Relaxed structures from a DFT study of the etch step (*Si)3SiBr + HF(g) → (*Si)3SiF + HBr(g) (HF replacing Br) on Si(111), with one Br on each top Si atom

They can include metastable forms, forms that only their symmetry keeps from distorting, and reference structures, such as a clean host or a free molecule. Many lattices were held, and may come from another functional. Learned potentials proposed many of the starting structures, and made any amorphous part.

A slab (9 Br, 1 F, 10 H and 54 Si atoms), relaxed in r2SCAN+rVV10 with the first 27 atoms held:
74
Lattice="11.531 0 0 -5.7655 9.9861 0 0 0 27.5" pbc="T T F"
H 1.922 1.11 6
H 5.765 1.11 6
H 9.609 1.11 6
H 0 4.438 6
H 3.844 4.438 6
H 7.687 4.438 6
H -1.922 7.767 6
H 1.922 7.767 6
H 5.766 7.767 6
Si 1.922 1.11 7.496
Si 5.765 1.11 7.496
Si 9.609 1.11 7.496
Si 0 4.438 7.496
Si 3.844 4.438 7.496
Si 7.687 4.438 7.496
Si -1.922 7.767 7.496
Si 1.922 7.767 7.496
Si 5.766 7.767 7.496
Si 0 0 8.28
Si 3.844 0 8.28
Si 7.687 0 8.28
Si -1.922 3.329 8.28
Si 1.922 3.329 8.28
Si 5.766 3.329 8.28
Si -3.844 6.657 8.28
Si 0 6.657 8.28
Si 3.844 6.657 8.28
Si 0 0.009 10.63
Si 3.845 0.002 10.629
Si 7.689 0 10.625
Si -1.915 3.325 10.631
Si 1.921 3.328 10.636
Si 5.762 3.321 10.629
Si -3.843 6.657 10.608
Si 0.004 6.657 10.63
Si 3.836 6.657 10.629
Si 0.007 2.222 11.447
Si 3.84 2.218 11.436
Si 7.691 2.217 11.409
Si 1.921 5.544 11.438
Si 5.77 5.549 11.379
Si -1.927 5.55 11.389
Si -3.844 8.87 11.39
Si 0.004 8.878 11.411
Si 3.845 8.879 11.409
Si -1.924 5.556 13.73
Si 5.796 5.565 13.718
Si -3.837 8.871 13.731
Si 0.013 2.226 13.817
Si 3.841 2.211 13.807
Si 7.694 2.217 13.762
Si 1.915 5.547 13.807
Si 0.003 8.877 13.764
Si 3.847 8.881 13.761
Si 5.776 1.108 14.533
Si 9.615 1.111 14.535
Si 7.696 4.441 14.506
Si 3.897 4.467 14.498
Si -1.921 7.766 14.515
Si 1.928 7.774 14.533
Si 5.774 7.772 14.507
Si 1.925 1.059 14.573
Si -0.042 4.465 14.573
F 1.851 3.287 15.989
H 2.455 3.631 16.649
Br 7.656 4.425 16.729
Br 5.74 7.739 16.73
Br -1.9 7.781 16.735
Br 1.927 0.634 16.769
Br 5.766 1.113 16.762
Br 9.622 1.114 16.763
Br 4.19 4.628 16.77
Br -0.409 4.682 16.768
Br 1.929 7.763 16.762

A slab (9 Br, 1 F, 10 H and 54 Si atoms), relaxed in r2SCAN+rVV10 with the first 27 atoms held:
74
Lattice="11.531 0 0 -5.7655 9.9861 0 0 0 27.5" pbc="T T F"
H 1.922 1.11 6
H 5.765 1.11 6
H 9.609 1.11 6
H 0 4.438 6
H 3.844 4.438 6
H 7.687 4.438 6
H -1.922 7.767 6
H 1.922 7.767 6
H 5.766 7.767 6
Si 1.922 1.11 7.496
Si 5.765 1.11 7.496
Si 9.609 1.11 7.496
Si 0 4.438 7.496
Si 3.844 4.438 7.496
Si 7.687 4.438 7.496
Si -1.922 7.767 7.496
Si 1.922 7.767 7.496
Si 5.766 7.767 7.496
Si 0 0 8.28
Si 3.844 0 8.28
Si 7.687 0 8.28
Si -1.922 3.329 8.28
Si 1.922 3.329 8.28
Si 5.766 3.329 8.28
Si -3.844 6.657 8.28
Si 0 6.657 8.28
Si 3.844 6.657 8.28
Si 7.687 -0.001 10.628
Si -1.922 3.329 10.628
Si 1.92 3.327 10.624
Si 5.768 3.327 10.624
Si -3.842 6.658 10.63
Si -0.002 6.659 10.63
Si 3.844 6.659 10.624
Si -5.765 9.985 10.627
Si -1.921 9.983 10.629
Si 0 2.218 11.41
Si 3.845 2.219 11.402
Si 7.689 2.217 11.412
Si -1.922 5.546 11.42
Si 1.923 5.547 11.402
Si 5.764 5.546 11.404
Si -3.844 8.876 11.419
Si 0.003 8.877 11.422
Si 3.844 8.877 11.411
Si 0.001 2.219 13.763
Si 3.846 2.216 13.752
Si 7.689 2.218 13.766
Si -1.921 5.546 13.778
Si 1.922 5.551 13.752
Si 5.772 5.551 13.754
Si -3.842 8.877 13.777
Si 0.002 8.877 13.781
Si 3.846 8.877 13.765
Si 1.926 1.115 14.528
Si 5.765 1.114 14.534
Si 9.611 1.109 14.532
Si 0.008 4.437 14.528
Si 3.847 4.438 14.508
Si 7.685 4.436 14.534
Si -1.92 7.766 14.543
Si 1.928 7.763 14.533
Si 5.765 7.764 14.531
F 3.839 4.429 16.125
Br 9.608 1.105 16.755
Br 1.955 1.159 16.752
Br 5.731 1.171 16.758
Br 0.066 4.435 16.752
Br 7.614 4.437 16.757
Br 1.963 7.701 16.757
Br 5.734 7.701 16.754
Br -1.919 7.762 16.767
H 4.304 4.817 18.065
Br 4.557 4.998 19.456

A slab (9 Br, 1 F, 10 H and 54 Si atoms), relaxed in r2SCAN+rVV10 with the first 27 atoms held:
74
Lattice="11.531 0 0 -5.7655 9.9861 0 0 0 27.5" pbc="T T F"
H 1.922 1.11 6
H 5.765 1.11 6
H 9.609 1.11 6
H 0 4.438 6
H 3.844 4.438 6
H 7.687 4.438 6
H -1.922 7.767 6
H 1.922 7.767 6
H 5.766 7.767 6
Si 1.922 1.11 7.496
Si 5.765 1.11 7.496
Si 9.609 1.11 7.496
Si 0 4.438 7.496
Si 3.844 4.438 7.496
Si 7.687 4.438 7.496
Si -1.922 7.767 7.496
Si 1.922 7.767 7.496
Si 5.766 7.767 7.496
Si 0 0 8.28
Si 3.844 0 8.28
Si 7.687 0 8.28
Si -1.922 3.329 8.28
Si 1.922 3.329 8.28
Si 5.766 3.329 8.28
Si -3.844 6.657 8.28
Si 0 6.657 8.28
Si 3.844 6.657 8.28
Si 0.001 -0.001 10.626
Si 3.845 -0.001 10.627
Si 7.688 0 10.627
Si -1.922 3.328 10.627
Si 1.922 3.328 10.627
Si 5.767 3.328 10.627
Si -3.843 6.657 10.626
Si 0 6.657 10.628
Si 3.844 6.657 10.627
Si 0.001 2.218 11.411
Si 3.845 2.218 11.411
Si 7.688 2.218 11.413
Si -1.921 5.547 11.411
Si 1.923 5.546 11.411
Si 5.767 5.547 11.41
Si -3.843 8.876 11.41
Si 0.001 8.876 11.412
Si 3.845 8.876 11.411
Si -0.001 2.216 13.765
Si 3.847 2.216 13.765
Si 7.688 2.217 13.767
Si -1.923 5.547 13.764
Si 1.924 5.548 13.765
Si 5.769 5.547 13.762
Si -3.842 8.872 13.763
Si 0.002 8.876 13.766
Si 3.844 8.875 13.765
Si 1.923 1.106 14.523
Si 5.767 1.107 14.535
Si 9.609 1.106 14.534
Si 0.001 4.436 14.524
Si 3.846 4.437 14.523
Si 7.689 4.436 14.532
Si -1.919 7.766 14.532
Si 1.923 7.766 14.534
Si 5.766 7.765 14.53
Br 1.924 1.084 16.754
Br 5.764 1.109 16.757
Br 9.612 1.11 16.757
Br -0.021 4.447 16.757
Br 3.865 4.448 16.751
Br 7.688 4.437 16.756
Br -1.921 7.766 16.755
Br 1.925 7.763 16.757
Br 5.769 7.766 16.754
H 1.885 3.325 18.276
F 1.953 3.332 19.202

A slab (8 Br, 1 F, 9 H and 54 Si atoms), relaxed in r2SCAN+rVV10 with the first 27 atoms held:
72
Lattice="11.531 0 0 -5.7655 9.9861 0 0 0 27.5" pbc="T T F"
H 1.922 1.11 6
H 5.765 1.11 6
H 9.609 1.11 6
H 0 4.438 6
H 3.844 4.438 6
H 7.687 4.438 6
H -1.922 7.767 6
H 1.922 7.767 6
H 5.766 7.767 6
Si 1.922 1.11 7.496
Si 5.765 1.11 7.496
Si 9.609 1.11 7.496
Si 0 4.438 7.496
Si 3.844 4.438 7.496
Si 7.687 4.438 7.496
Si -1.922 7.767 7.496
Si 1.922 7.767 7.496
Si 5.766 7.767 7.496
Si 0 0 8.28
Si 3.844 0 8.28
Si 7.687 0 8.28
Si -1.922 3.329 8.28
Si 1.922 3.329 8.28
Si 5.766 3.329 8.28
Si -3.844 6.657 8.28
Si 0 6.657 8.28
Si 3.844 6.657 8.28
Si -1.921 3.329 10.627
Si 1.922 3.327 10.624
Si 5.768 3.327 10.624
Si -3.842 6.656 10.629
Si 0 6.657 10.629
Si 3.845 6.657 10.624
Si -5.763 9.985 10.626
Si -1.921 9.985 10.629
Si 1.922 9.985 10.628
Si 0.001 2.218 11.409
Si 3.845 2.221 11.406
Si 7.69 2.217 11.411
Si -1.92 5.545 11.418
Si 1.926 5.545 11.406
Si 5.765 5.544 11.407
Si -3.843 8.875 11.417
Si 0.003 8.876 11.418
Si 3.846 8.876 11.409
Si 0.002 2.218 13.762
Si 3.846 2.22 13.757
Si 7.689 2.218 13.764
Si -1.919 5.545 13.776
Si 1.928 5.544 13.757
Si 5.766 5.546 13.758
Si -3.842 8.876 13.774
Si 0.005 8.876 13.775
Si 3.846 8.874 13.762
Si 1.927 1.113 14.526
Si 5.764 1.112 14.528
Si 9.611 1.107 14.526
Si 0.009 4.436 14.527
Si 3.848 4.436 14.538
Si 7.686 4.437 14.529
Si -1.919 7.766 14.537
Si 1.928 7.759 14.527
Si 5.766 7.761 14.527
F 3.849 4.437 16.144
Br 9.612 1.104 16.751
Br 1.954 1.156 16.751
Br 5.739 1.152 16.753
Br 0.062 4.434 16.752
Br 7.637 4.436 16.753
Br 1.957 7.714 16.752
Br 5.745 7.716 16.752
Br -1.919 7.766 16.761
